Relaxed structures from a DFT study of these cases:
- interstitial Cl in ZrSi (Cmcm)
- off-center Cl on Zr's site in ZrSi (Cmcm)
- off-center Cl on Si's site in ZrSi (Cmcm)

They can include metastable forms and reference structures, such as a clean host or a free molecule. Learned potentials proposed many of the starting structures, and made any amorphous part.

A periodic cell (ClSi96Zr96), relaxed in r2SCAN:
193
Lattice="15.0778 0 0 -7.5389 9.945 -11.2806 -7.5389 9.945 11.2806" pbc="T T T"
Si 1.86 9.128 -10.306
Si 5.679 9.128 -10.306
Si -5.65 9.172 -10.336
Si -1.889 9.172 -10.336
Zr -3.769 8.502 -8.456
Si -5.648 10.719 -8.45
Si -1.891 10.719 -8.45
Zr -0.018 8.487 -8.444
Zr 3.769 8.492 -8.445
Zr 7.557 8.487 -8.444
Si 1.835 10.701 -8.41
Si 5.704 10.701 -8.41
Zr -1.88 6.416 -6.588
Zr 1.883 6.409 -6.587
Zr 5.656 6.409 -6.587
Zr 9.418 6.416 -6.588
Si -5.648 9.172 -6.57
Si -1.891 9.172 -6.57
Si 1.875 9.158 -6.563
Si 5.664 9.158 -6.563
Zr -7.525 11.389 -6.561
Zr -3.769 11.386 -6.569
Zr -0.014 11.389 -6.561
Zr 3.769 11.382 -6.564
Si 3.769 5.744 -4.714
Si -3.769 5.793 -4.738
Si 0.009 5.755 -4.714
Si 7.53 5.755 -4.714
Zr -3.769 8.515 -4.691
Zr -0.002 8.508 -4.694
Zr 3.769 8.502 -4.698
Zr 7.54 8.508 -4.694
Si -5.651 10.721 -4.688
Si -1.887 10.721 -4.688
Si 1.881 10.721 -4.693
Si 5.658 10.721 -4.693
Zr -9.424 13.473 -4.697
Zr -5.653 13.474 -4.69
Zr -1.885 13.474 -4.69
Zr 1.886 13.473 -4.697
Si -11.308 15.688 -4.699
Si -7.541 15.683 -4.697
Si -3.769 15.692 -4.693
Si 0.002 15.683 -4.697
Si 0.053 4.214 -2.852
Si 7.486 4.214 -2.852
Si 11.308 4.331 -2.905
Si 3.769 4.2 -2.831
Zr -1.866 6.429 -2.825
Zr 1.902 6.427 -2.833
Zr 5.637 6.427 -2.833
Zr 9.405 6.429 -2.825
Si -5.656 9.174 -2.814
Si -1.883 9.174 -2.814
Si 1.888 9.177 -2.819
Si 5.651 9.177 -2.819
Zr -7.54 11.389 -2.817
Zr -3.769 11.389 -2.815
Zr 0.001 11.389 -2.817
Zr 3.769 11.391 -2.821
Si -7.543 14.136 -2.818
Si -3.769 14.141 -2.812
Si 0.004 14.136 -2.818
Si 3.769 14.143 -2.82
Zr -5.66 16.343 -2.821
Zr -1.879 16.343 -2.821
Zr -9.427 16.356 -2.822
Zr 1.888 16.356 -2.822
Cl 11.308 2.463 -0.94
Zr 1.9 3.538 -0.94
Zr 5.638 3.538 -0.94
Zr -1.69 3.606 -0.94
Zr 9.229 3.606 -0.94
Si 3.769 5.749 -0.94
Si -3.769 5.777 -0.94
Si 0.047 5.787 -0.94
Si 7.492 5.787 -0.94
Zr -3.769 8.508 -0.94
Zr 0.008 8.514 -0.94
Zr 3.769 8.506 -0.94
Zr 7.531 8.514 -0.94
Si -5.655 10.724 -0.94
Si -1.884 10.724 -0.94
Si 1.888 10.725 -0.94
Si 5.651 10.725 -0.94
Zr -9.427 13.473 -0.94
Zr -5.656 13.474 -0.94
Zr -1.883 13.474 -0.94
Zr 1.888 13.473 -0.94
Si -11.308 15.691 -0.94
Si -7.544 15.678 -0.94
Si -3.769 15.698 -0.94
Si 0.005 15.678 -0.94
Zr -11.308 18.448 -0.94
Zr -7.561 18.421 -0.94
Zr 0.023 18.421 -0.94
Zr -3.769 18.457 -0.94
Zr 3.769 1.443 0.947
Zr -1.866 6.429 0.945
Zr 9.405 6.429 0.945
Si -5.656 9.174 0.934
Si -1.883 9.174 0.934
Si 1.888 9.177 0.939
Si 5.651 9.177 0.939
Zr -7.54 11.389 0.937
Zr -3.769 11.389 0.935
Zr 0.001 11.389 0.937
Zr 3.769 11.391 0.941
Si -7.543 14.136 0.938
Si -3.769 14.141 0.932
Si 0.004 14.136 0.938
Si 3.769 14.143 0.939
Zr -5.66 16.343 0.941
Zr -1.879 16.343 0.941
Zr -9.427 16.356 0.941
Zr 1.888 16.356 0.941
Zr 0.007 1.44 0.951
Zr 7.532 1.44 0.951
Si 0.053 4.214 0.972
Si 3.769 4.2 0.951
Si 7.486 4.214 0.972
Si 11.308 4.331 1.025
Zr 1.902 6.427 0.952
Zr 5.637 6.427 0.952
Zr 11.308 1.346 1.159
Zr -1.874 3.528 2.83
Zr 1.896 3.526 2.84
Zr 5.642 3.526 2.84
Zr 9.413 3.528 2.83
Si 3.769 5.744 2.834
Si 0.009 5.755 2.834
Si 7.53 5.755 2.834
Zr -3.769 8.515 2.811
Zr -0.002 8.508 2.814
Zr 3.769 8.502 2.818
Zr 7.54 8.508 2.814
Si -5.651 10.721 2.808
Si -1.887 10.721 2.808
Si 1.881 10.721 2.813
Si 5.658 10.721 2.813
Zr -9.424 13.473 2.817
Zr -5.653 13.474 2.81
Zr -1.885 13.474 2.81
Zr 1.886 13.473 2.817
Si -11.308 15.688 2.819
Si -7.541 15.683 2.816
Si -3.769 15.692 2.813
Si 0.002 15.683 2.816
Si -3.769 5.793 2.857
Si 0.004 4.194 4.71
Si 3.769 4.197 4.718
Si 7.535 4.194 4.71
Si 11.308 4.199 4.704
Zr -1.88 6.416 4.708
Zr 1.883 6.409 4.707
Zr 5.656 6.409 4.707
Zr 9.418 6.416 4.708
Si -5.648 9.172 4.69
Si -1.891 9.172 4.69
Si 1.875 9.158 4.683
Si 5.664 9.158 4.683
Zr -7.525 11.389 4.681
Zr -3.769 11.386 4.689
Zr -0.014 11.389 4.681
Zr 3.769 11.382 4.684
Si -7.535 14.139 4.691
Si -3.769 14.142 4.682
Si -0.004 14.139 4.691
Si 3.769 14.144 4.696
Si 1.835 10.701 6.53
Si 5.704 10.701 6.53
Zr -3.769 8.502 6.576
Zr -0.018 8.487 6.564
Zr 3.769 8.492 6.565
Zr 7.557 8.487 6.564
Si -5.648 10.719 6.57
Si -1.891 10.719 6.57
Zr -9.413 13.473 6.57
Zr -5.642 13.471 6.561
Zr -1.896 13.471 6.561
Zr 1.874 13.473 6.57
Zr 3.769 11.291 8.241
Si 1.86 9.128 8.426
Si 5.679 9.128 8.426
Zr -7.532 11.385 8.449
Zr -0.007 11.385 8.449
Si -5.65 9.172 8.456
Si -1.889 9.172 8.456
Zr -3.769 11.388 8.453
Si 1.788 10.565 10.341
Si 5.751 10.565 10.341
Si -5.649 10.722 10.341
Si -1.89 10.722 10.341

A periodic cell (ClSi96Zr95), relaxed in r2SCAN:
192
Lattice="15.0778 0 0 -7.5389 9.945 -11.2806 -7.5389 9.945 11.2806" pbc="T T T"
Si 5.654 9.093 -10.262
Si -5.66 9.187 -10.344
Si -1.885 9.177 -10.34
Si 1.891 9.187 -10.344
Zr -3.771 8.505 -8.462
Zr 0.002 8.505 -8.462
Zr 3.76 8.51 -8.452
Zr 7.548 8.51 -8.452
Si -5.658 10.73 -8.461
Si -1.885 10.72 -8.457
Si 1.889 10.73 -8.461
Si 5.654 10.746 -8.456
Zr -1.885 6.41 -6.574
Zr 1.887 6.419 -6.585
Zr 5.654 6.419 -6.582
Zr 9.421 6.419 -6.585
Si -5.648 9.175 -6.577
Si -1.885 9.165 -6.579
Si 1.879 9.175 -6.577
Si 5.654 9.18 -6.581
Zr -7.536 11.391 -6.579
Zr -3.771 11.387 -6.581
Zr 0.001 11.387 -6.581
Zr 3.767 11.391 -6.579
Si -3.785 5.743 -4.698
Si 0.016 5.743 -4.698
Si 3.77 5.752 -4.706
Si 7.538 5.752 -4.706
Zr -3.769 8.497 -4.698
Zr 0 8.497 -4.698
Zr 3.771 8.508 -4.702
Zr 7.537 8.508 -4.702
Si -5.653 10.718 -4.696
Si -1.885 10.711 -4.697
Si 1.883 10.718 -4.696
Si 5.654 10.725 -4.7
Zr -9.424 13.48 -4.696
Zr -5.653 13.474 -4.696
Zr -1.885 13.472 -4.696
Zr 1.883 13.474 -4.696
Si -11.308 15.696 -4.7
Si -7.539 15.696 -4.7
Si -3.772 15.69 -4.7
Si 0.003 15.69 -4.7
Si -0.013 4.204 -2.815
Si 3.781 4.205 -2.829
Si 7.528 4.205 -2.829
Si 11.322 4.204 -2.815
Zr -1.885 6.391 -2.822
Zr 1.899 6.417 -2.817
Zr 5.654 6.424 -2.826
Zr 9.409 6.417 -2.817
Si -5.656 9.168 -2.82
Si -1.885 9.15 -2.816
Si 1.887 9.168 -2.82
Si 5.654 9.177 -2.821
Zr -7.538 11.392 -2.82
Zr -3.767 11.377 -2.819
Zr -0.003 11.377 -2.819
Zr 3.768 11.392 -2.82
Si -7.538 14.147 -2.819
Si -3.773 14.129 -2.82
Si 0.004 14.129 -2.82
Si 3.769 14.147 -2.819
Zr -1.885 16.318 -2.822
Zr -9.424 16.365 -2.82
Zr -5.654 16.361 -2.819
Zr 1.884 16.361 -2.819
Cl -1.885 2.617 -0.94
Zr 5.654 3.539 -0.94
Zr 1.939 3.551 -0.94
Zr 9.369 3.551 -0.94
Si -3.769 5.724 -0.94
Si -0.001 5.724 -0.94
Si 3.78 5.752 -0.94
Si 7.529 5.752 -0.94
Zr -3.781 8.492 -0.94
Zr 0.011 8.492 -0.94
Zr 3.774 8.507 -0.94
Zr 7.534 8.507 -0.94
Si -5.654 10.715 -0.94
Si -1.885 10.702 -0.94
Si 1.885 10.715 -0.94
Si 5.654 10.725 -0.94
Zr -9.424 13.479 -0.94
Zr -5.657 13.47 -0.94
Zr -1.885 13.458 -0.94
Zr 1.887 13.47 -0.94
Si -11.308 15.697 -0.94
Si -7.539 15.697 -0.94
Si -3.77 15.664 -0.94
Si 0 15.664 -0.94
Zr -3.78 18.402 -0.94
Zr 0.01 18.402 -0.94
Zr -11.309 18.455 -0.94
Zr -7.538 18.455 -0.94
Zr -0.039 1.447 0.921
Zr 3.771 1.449 0.942
Zr 7.538 1.449 0.942
Zr 11.347 1.447 0.921
Si -0.013 4.204 0.935
Si 3.781 4.205 0.949
Si 7.528 4.205 0.949
Si 11.322 4.204 0.935
Zr -1.885 6.391 0.942
Zr 1.899 6.417 0.937
Zr 5.654 6.424 0.946
Zr 9.409 6.417 0.937
Si -5.656 9.168 0.94
Si -1.885 9.15 0.935
Si 1.887 9.168 0.94
Si 5.654 9.177 0.941
Zr -7.538 11.392 0.94
Zr -3.767 11.377 0.939
Zr -0.003 11.377 0.939
Zr 3.768 11.392 0.94
Si -7.538 14.147 0.939
Si -3.773 14.129 0.94
Si 0.004 14.129 0.94
Si 3.769 14.147 0.939
Zr -1.885 16.318 0.942
Zr -9.424 16.365 0.94
Zr -5.654 16.361 0.939
Zr 1.884 16.361 0.939
Zr 1.895 3.535 2.831
Zr 5.654 3.533 2.827
Zr 9.413 3.535 2.831
Si -3.785 5.743 2.817
Si 0.016 5.743 2.817
Si 3.77 5.752 2.826
Si 7.538 5.752 2.826
Zr -3.769 8.497 2.818
Zr 0 8.497 2.818
Zr 3.771 8.508 2.822
Zr 7.537 8.508 2.822
Si -5.653 10.718 2.816
Si -1.885 10.711 2.817
Si 1.883 10.718 2.816
Si 5.654 10.725 2.82
Zr -9.424 13.48 2.816
Zr -5.653 13.474 2.816
Zr -1.885 13.472 2.816
Zr 1.883 13.474 2.816
Si -11.308 15.696 2.819
Si -7.539 15.696 2.819
Si -3.772 15.69 2.82
Si 0.003 15.69 2.82
Zr -1.885 3.551 2.856
Si 0.012 4.199 4.709
Si 3.772 4.197 4.706
Si 7.536 4.197 4.706
Si 11.296 4.199 4.709
Zr -1.885 6.41 4.694
Zr 1.887 6.419 4.704
Zr 5.654 6.419 4.702
Zr 9.421 6.419 4.704
Si -5.648 9.175 4.697
Si -1.885 9.165 4.699
Si 1.879 9.175 4.697
Si 5.654 9.18 4.701
Zr -7.536 11.391 4.699
Zr -3.771 11.387 4.701
Zr 0.001 11.387 4.701
Zr 3.767 11.391 4.699
Si -7.527 14.144 4.691
Si -3.767 14.142 4.695
Si -0.003 14.142 4.695
Si 3.758 14.144 4.691
Zr -9.424 13.496 6.544
Zr -3.771 8.505 6.582
Zr 0.002 8.505 6.582
Zr 3.76 8.51 6.572
Zr 7.548 8.51 6.572
Si -5.658 10.73 6.58
Si -1.885 10.72 6.577
Si 1.889 10.73 6.58
Si 5.654 10.746 6.576
Zr -5.644 13.48 6.569
Zr -1.885 13.478 6.573
Zr 1.874 13.48 6.569
Si 5.654 9.093 8.382
Si -5.66 9.187 8.464
Si -1.885 9.177 8.46
Si 1.891 9.187 8.464
Zr -7.578 11.392 8.48
Zr -3.768 11.394 8.458
Zr -0.001 11.394 8.458
Zr 3.808 11.392 8.48
Si 5.654 10.286 10.341
Si -5.655 10.748 10.341
Si -1.885 10.724 10.341
Si 1.885 10.748 10.341

A periodic cell (ClSi95Zr96), relaxed in r2SCAN:
192
Lattice="15.0778 0 0 -7.5389 9.945 -11.2806 -7.5389 9.945 11.2806" pbc="T T T"
Si 5.654 9.114 -10.34
Si -5.664 9.165 -10.338
Si -1.885 9.169 -10.346
Si 1.895 9.165 -10.338
Zr -3.771 8.503 -8.464
Zr 0.002 8.503 -8.464
Si -5.653 10.714 -8.46
Si -1.885 10.717 -8.467
Si 1.884 10.714 -8.46
Si 5.654 10.697 -8.477
Zr 3.769 8.489 -8.448
Zr 7.539 8.489 -8.448
Zr -1.885 6.417 -6.583
Zr 1.886 6.413 -6.581
Zr 5.654 6.41 -6.58
Zr 9.423 6.413 -6.581
Si -5.654 9.167 -6.58
Si -1.885 9.168 -6.584
Si 1.885 9.167 -6.58
Si 5.654 9.163 -6.573
Zr -7.544 11.384 -6.592
Zr -3.77 11.384 -6.585
Zr 0.001 11.384 -6.585
Zr 3.774 11.384 -6.592
Si 3.772 5.743 -4.703
Si 7.536 5.743 -4.703
Si -3.77 5.755 -4.704
Si 0.001 5.755 -4.704
Zr -3.771 8.509 -4.703
Zr 0.002 8.509 -4.703
Zr 3.769 8.5 -4.699
Zr 7.539 8.5 -4.699
Si -5.658 10.719 -4.704
Si -1.885 10.72 -4.704
Si 1.889 10.719 -4.704
Si 5.654 10.717 -4.703
Zr -9.424 13.474 -4.702
Zr -5.657 13.472 -4.704
Zr -1.885 13.468 -4.706
Zr 1.888 13.472 -4.704
Si -11.309 15.692 -4.7
Si -7.538 15.692 -4.7
Si -3.771 15.681 -4.704
Si 0.002 15.681 -4.704
Si 0.011 4.22 -2.826
Si 3.77 4.198 -2.821
Si 7.538 4.198 -2.821
Si 11.297 4.22 -2.826
Zr -1.885 6.449 -2.828
Zr 1.897 6.427 -2.831
Zr 5.654 6.416 -2.821
Zr 9.412 6.427 -2.831
Si -5.657 9.176 -2.822
Si -1.885 9.184 -2.821
Si 1.888 9.176 -2.822
Si 5.654 9.171 -2.82
Zr -7.542 11.388 -2.824
Zr -3.772 11.387 -2.824
Zr 0.003 11.387 -2.824
Zr 3.772 11.388 -2.824
Si -7.54 14.142 -2.821
Si -3.773 14.131 -2.822
Si 0.003 14.131 -2.822
Si 3.77 14.142 -2.821
Zr -1.885 16.319 -2.828
Zr -9.424 16.36 -2.818
Zr -5.649 16.355 -2.818
Zr 1.879 16.355 -2.818
Cl 13.193 1.462 -0.94
Zr 1.887 3.542 -0.94
Zr 5.654 3.532 -0.94
Zr 9.421 3.542 -0.94
Zr -1.885 3.818 -0.94
Si -3.805 5.812 -0.94
Si 0.036 5.812 -0.94
Si 3.771 5.75 -0.94
Si 7.537 5.75 -0.94
Zr -3.774 8.53 -0.94
Zr 0.004 8.53 -0.94
Zr 3.771 8.506 -0.94
Zr 7.537 8.506 -0.94
Si -5.659 10.724 -0.94
Si -1.885 10.727 -0.94
Si 1.889 10.724 -0.94
Si 5.654 10.721 -0.94
Zr -9.424 13.475 -0.94
Zr -5.659 13.472 -0.94
Zr -1.885 13.46 -0.94
Zr 1.89 13.472 -0.94
Si -11.31 15.692 -0.94
Si -7.537 15.692 -0.94
Si -3.765 15.671 -0.94
Si -0.005 15.671 -0.94
Zr -11.32 18.449 -0.94
Zr -7.528 18.449 -0.94
Zr -3.772 18.393 -0.94
Zr 0.003 18.393 -0.94
Zr -0.019 1.44 0.939
Zr 3.755 1.442 0.933
Zr 7.553 1.442 0.933
Zr 11.327 1.44 0.939
Si 0.011 4.22 0.946
Si 3.77 4.198 0.941
Si 7.538 4.198 0.941
Si 11.297 4.22 0.946
Zr -1.885 6.449 0.948
Zr 5.654 6.416 0.941
Si -5.657 9.176 0.942
Si -1.885 9.184 0.941
Si 1.888 9.176 0.942
Si 5.654 9.171 0.94
Zr -7.542 11.388 0.944
Zr -3.772 11.387 0.944
Zr 0.003 11.387 0.944
Zr 3.772 11.388 0.944
Si -7.54 14.142 0.941
Si -3.773 14.131 0.942
Si 0.003 14.131 0.942
Si 3.77 14.142 0.941
Zr -1.885 16.319 0.948
Zr -9.424 16.36 0.938
Zr -5.649 16.355 0.938
Zr 1.879 16.355 0.938
Zr 1.897 6.427 0.951
Zr 9.412 6.427 0.951
Zr -1.885 3.529 2.82
Zr 1.879 3.524 2.817
Zr 5.654 3.523 2.817
Zr 9.43 3.524 2.817
Si 3.772 5.743 2.823
Si 7.536 5.743 2.823
Si -3.77 5.755 2.824
Si 0.001 5.755 2.824
Zr -3.771 8.509 2.823
Zr 0.002 8.509 2.823
Zr 3.769 8.5 2.818
Zr 7.539 8.5 2.818
Si -5.658 10.719 2.824
Si -1.885 10.72 2.824
Si 1.889 10.719 2.824
Si 5.654 10.717 2.822
Zr -9.424 13.474 2.822
Zr -5.657 13.472 2.824
Zr -1.885 13.468 2.826
Zr 1.888 13.472 2.824
Si -11.309 15.692 2.819
Si -7.538 15.692 2.819
Si -3.771 15.681 2.824
Si 0.002 15.681 2.824
Si -0.002 4.198 4.7
Si 3.767 4.191 4.698
Si 7.541 4.191 4.698
Si 11.31 4.198 4.7
Zr -1.885 6.417 4.703
Zr 1.886 6.413 4.701
Zr 5.654 6.41 4.7
Zr 9.423 6.413 4.701
Si -5.654 9.167 4.7
Si -1.885 9.168 4.704
Si 1.885 9.167 4.7
Si 5.654 9.163 4.692
Zr -7.544 11.384 4.712
Zr -3.77 11.384 4.705
Zr 0.001 11.384 4.705
Zr 3.774 11.384 4.712
Si -7.541 14.143 4.701
Si -3.771 14.136 4.703
Si 0.002 14.136 4.703
Si 3.771 14.143 4.701
Zr -3.771 8.503 6.584
Zr 0.002 8.503 6.584
Zr 3.769 8.489 6.568
Zr 7.539 8.489 6.568
Si -5.653 10.714 6.58
Si -1.885 10.717 6.587
Si 1.884 10.714 6.58
Si 5.654 10.697 6.597
Zr -9.424 13.474 6.58
Zr -5.66 13.469 6.584
Zr -1.885 13.468 6.584
Zr 1.891 13.469 6.584
Si 5.654 9.114 8.46
Si -5.664 9.165 8.458
Si -1.885 9.169 8.465
Si 1.895 9.165 8.458
Zr -7.558 11.385 8.461
Zr -3.784 11.387 8.467
Zr 0.014 11.387 8.467
Zr 3.788 11.385 8.461
Si -5.69 10.719 10.341
Si -1.885 10.721 10.341
Si 1.92 10.719 10.341
